Relaxed structures: Fm-3m Ag(110) on P63/m Nb3Se4(10-10)

6 cells of Ag(110) on 2 of Nb3Se4(10-10), with [1-1-1] along [0001]; the film is strained by +0.6% and −1.9% in the plane and +0.7% along its normal. The learned potential PET-MAD placed the film on the substrate, for up to three pairs of terminations. DFT then relaxed up to 6 Å on each side of the interface, with the rest of the substrate held and the rest of the film rigid, and the same atoms of each slab alone.

The interface (Ag48Nb24Se32), relaxed in r2SCAN+rVV10:
104
Lattice="6.9392 0 0 0 10.063 0 0 0 40.96" pbc="T T F"
Se 0.869 1.86 6.545
Se 4.339 1.86 6.545
Se 2.605 4.972 6.868
Se 6.075 4.972 6.868
Se 2.605 8.7 7.067
Se 6.074 8.7 7.067
Nb 0.871 6.86 7.621
Nb 4.34 6.86 7.621
Nb 2.603 1.245 8.335
Nb 6.073 1.245 8.335
Nb 0.866 3.576 8.474
Nb 4.336 3.576 8.474
Nb 2.603 7.922 9.591
Nb 6.073 7.922 9.591
Se 0.869 9.981 9.917
Se 4.339 9.981 9.917
Se 0.869 6.017 10.004
Se 4.338 6.017 10.004
Se 2.602 2.945 10.291
Se 6.071 2.945 10.291
Nb 2.602 0.666 11.892
Nb 6.072 0.666 11.892
Se 2.602 8.146 12.297
Se 6.072 8.146 12.297
Se 0.867 1.917 13.343
Se 4.337 1.917 13.343
Nb 0.867 9.397 13.747
Nb 4.337 9.397 13.747
Se 0.867 7.041 15.256
Se 4.337 7.041 15.256
Se 2.602 0 15.725
Se 6.072 0 15.725
Se 2.602 3.927 15.778
Se 6.072 3.927 15.778
Nb 0.867 2.046 16.137
Nb 4.337 2.046 16.137
Nb 2.602 6.411 17.064
Nb 6.072 6.411 17.064
Nb 0.87 8.696 17.269
Nb 4.338 8.689 17.28
Nb 2.625 2.993 18.217
Nb 6.053 2.994 18.217
Se 0.87 1.122 18.576
Se 4.338 1.096 18.564
Se 0.873 5.023 18.626
Se 4.337 5.044 18.642
Se 2.591 8.048 19.084
Se 6.088 8.051 19.082
Nb 2.578 5.703 20.609
Nb 6.114 5.701 20.612
Se 6.023 3.103 21.026
Se 2.663 3.075 21.054
Se 4.352 7.015 21.943
Se 0.858 6.946 22.133
Nb 0.879 4.341 22.327
Nb 4.334 4.478 22.448
Ag 1.791 0.614 24.343
Ag 6.471 8.963 24.312
Ag 4.069 2.234 24.356
Ag 6.291 3.933 24.537
Ag 1.823 5.75 24.493
Ag 4.149 7.326 24.476
Ag 6.425 1.4 25.735
Ag 1.769 3.149 25.674
Ag 4.125 9.834 25.74
Ag 4.048 4.787 25.798
Ag 6.422 6.465 25.831
Ag 1.794 8.225 25.83
Ag 1.797 0.664 27.241
Ag 4.116 2.288 27.238
Ag 6.405 8.992 27.242
Ag 6.428 3.936 27.314
Ag 1.782 5.639 27.305
Ag 4.092 7.315 27.271
Ag 6.422 1.432 28.691
Ag 1.808 3.122 28.684
Ag 4.108 4.789 28.705
Ag 6.406 6.486 28.722
Ag 1.783 8.178 28.718
Ag 4.099 9.851 28.691
Ag 1.792 0.612 30.169
Ag 4.105 2.289 30.169
Ag 6.418 3.967 30.169
Ag 1.792 5.644 30.169
Ag 4.105 7.321 30.169
Ag 6.418 8.998 30.169
Ag 6.42 1.454 31.603
Ag 1.794 3.131 31.603
Ag 4.107 4.809 31.603
Ag 6.42 6.486 31.603
Ag 1.794 8.163 31.603
Ag 4.107 9.84 31.603
Ag 1.791 0.614 33.105
Ag 4.104 2.291 33.105
Ag 6.417 3.969 33.105
Ag 1.791 5.646 33.105
Ag 4.104 7.323 33.105
Ag 6.417 9 33.105
Ag 6.416 1.453 34.445
Ag 1.79 3.13 34.445
Ag 4.103 4.808 34.445
Ag 6.416 6.485 34.445
Ag 1.79 8.162 34.445
Ag 4.103 9.839 34.445

The strained slab of Fm-3m Ag(110) alone (Ag48), relaxed in r2SCAN+rVV10:
48
Lattice="6.9392 0 0 0 10.063 0 0 0 23.04" pbc="T T F"
Ag 1.795 0.616 6.516
Ag 4.111 2.29 6.518
Ag 6.421 3.971 6.517
Ag 1.792 5.648 6.517
Ag 4.108 7.324 6.516
Ag 6.42 9.003 6.516
Ag 6.424 1.453 7.861
Ag 1.798 3.131 7.855
Ag 4.108 4.808 7.855
Ag 6.421 6.487 7.859
Ag 1.795 8.162 7.855
Ag 4.109 9.838 7.857
Ag 1.8 0.616 9.362
Ag 4.112 2.293 9.362
Ag 6.426 3.97 9.361
Ag 1.799 5.648 9.361
Ag 4.111 7.325 9.362
Ag 6.426 9.001 9.362
Ag 6.425 1.453 10.794
Ag 1.798 3.131 10.793
Ag 4.112 4.807 10.791
Ag 6.425 6.484 10.794
Ag 1.798 8.162 10.793
Ag 4.112 9.839 10.793
Ag 1.798 0.614 12.249
Ag 4.111 2.291 12.249
Ag 6.424 3.968 12.249
Ag 1.798 5.645 12.249
Ag 4.111 7.322 12.249
Ag 6.424 8.999 12.249
Ag 6.426 1.456 13.683
Ag 1.8 3.133 13.683
Ag 4.113 4.81 13.683
Ag 6.426 6.487 13.683
Ag 1.8 8.164 13.683
Ag 4.113 9.841 13.683
Ag 1.797 0.616 15.184
Ag 4.11 2.293 15.184
Ag 6.423 3.97 15.184
Ag 1.797 5.647 15.184
Ag 4.11 7.324 15.184
Ag 6.423 9.001 15.184
Ag 6.422 1.455 16.524
Ag 1.796 3.132 16.524
Ag 4.109 4.809 16.524
Ag 6.422 6.486 16.524
Ag 1.796 8.163 16.524
Ag 4.109 9.84 16.524

The interface (Ag48Nb24Se32), relaxed in r2SCAN+rVV10:
104
Lattice="6.9392 0 0 0 10.063 0 0 0 40.96" pbc="T T F"
Nb 2.604 5.599 6.586
Nb 6.074 5.599 6.586
Se 2.607 3.124 6.738
Se 6.077 3.124 6.738
Se 0.867 7.002 7.867
Se 4.336 7.002 7.867
Nb 0.873 4.362 8.274
Nb 4.343 4.362 8.274
Se 0.868 2.028 9.789
Se 4.338 2.028 9.789
Se 2.605 5.046 10.267
Se 6.074 5.046 10.267
Se 2.602 8.973 10.333
Se 6.072 8.973 10.333
Nb 0.867 7.095 10.688
Nb 4.336 7.095 10.688
Nb 2.604 1.397 11.598
Nb 6.073 1.397 11.598
Nb 0.867 3.652 11.826
Nb 4.337 3.652 11.826
Nb 2.602 8.017 12.753
Nb 6.072 8.017 12.753
Se 0.867 6.136 13.112
Se 4.337 6.136 13.112
Se 0.867 0 13.165
Se 4.337 0 13.165
Se 2.602 3.022 13.634
Se 6.072 3.022 13.634
Nb 2.602 0.666 15.143
Nb 6.072 0.666 15.143
Se 2.602 8.146 15.548
Se 6.072 8.146 15.548
Se 0.867 1.917 16.593
Se 4.337 1.917 16.593
Nb 0.867 9.397 16.998
Nb 4.337 9.397 16.998
Se 0.868 7.067 18.545
Se 4.34 7.069 18.562
Se 2.603 0.059 18.962
Se 6.07 0.054 18.971
Se 2.601 4.005 18.953
Se 6.077 4.007 18.968
Nb 4.341 2.123 19.346
Nb 0.868 2.118 19.356
Nb 2.592 6.407 20.361
Nb 6.092 6.432 20.372
Nb 0.883 8.752 20.508
Nb 4.315 8.771 20.511
Nb 2.58 3.141 21.356
Nb 6.101 3.123 21.37
Se 0.882 1.24 21.849
Se 4.307 1.268 21.863
Se 0.857 5.092 22.038
Se 4.339 5.068 21.976
Se 2.607 8.118 22.305
Se 6.052 8.183 22.28
Ag 0.879 3.276 24.221
Ag 5.519 1.633 24.287
Ag 3.202 10.007 24.335
Ag 3.193 4.906 24.36
Ag 5.508 6.563 24.366
Ag 0.877 8.314 24.445
Ag 0.858 0.792 25.725
Ag 3.169 2.431 25.698
Ag 5.54 4.078 25.721
Ag 5.495 9.155 25.747
Ag 0.905 5.767 25.759
Ag 3.202 7.454 25.752
Ag 5.494 1.598 27.173
Ag 0.889 3.265 27.184
Ag 3.21 4.927 27.189
Ag 5.515 6.605 27.185
Ag 0.875 8.31 27.222
Ag 3.179 9.986 27.175
Ag 0.876 0.764 28.645
Ag 3.196 2.426 28.628
Ag 5.507 4.096 28.631
Ag 3.198 7.461 28.643
Ag 5.496 9.139 28.64
Ag 0.883 5.773 28.651
Ag 5.506 1.59 30.085
Ag 0.879 3.267 30.085
Ag 3.192 4.944 30.085
Ag 5.506 6.622 30.085
Ag 0.879 8.299 30.085
Ag 3.192 9.976 30.085
Ag 0.881 0.755 31.518
Ag 3.194 2.432 31.518
Ag 5.507 4.109 31.518
Ag 0.881 5.786 31.518
Ag 3.194 7.464 31.518
Ag 5.507 9.141 31.518
Ag 5.504 1.592 33.02
Ag 0.878 3.269 33.02
Ag 3.191 4.946 33.02
Ag 5.504 6.624 33.02
Ag 0.878 8.301 33.02
Ag 3.191 9.978 33.02
Ag 0.877 0.754 34.36
Ag 3.19 2.431 34.36
Ag 5.503 4.108 34.36
Ag 0.877 5.785 34.36
Ag 3.19 7.463 34.36
Ag 5.503 9.14 34.36
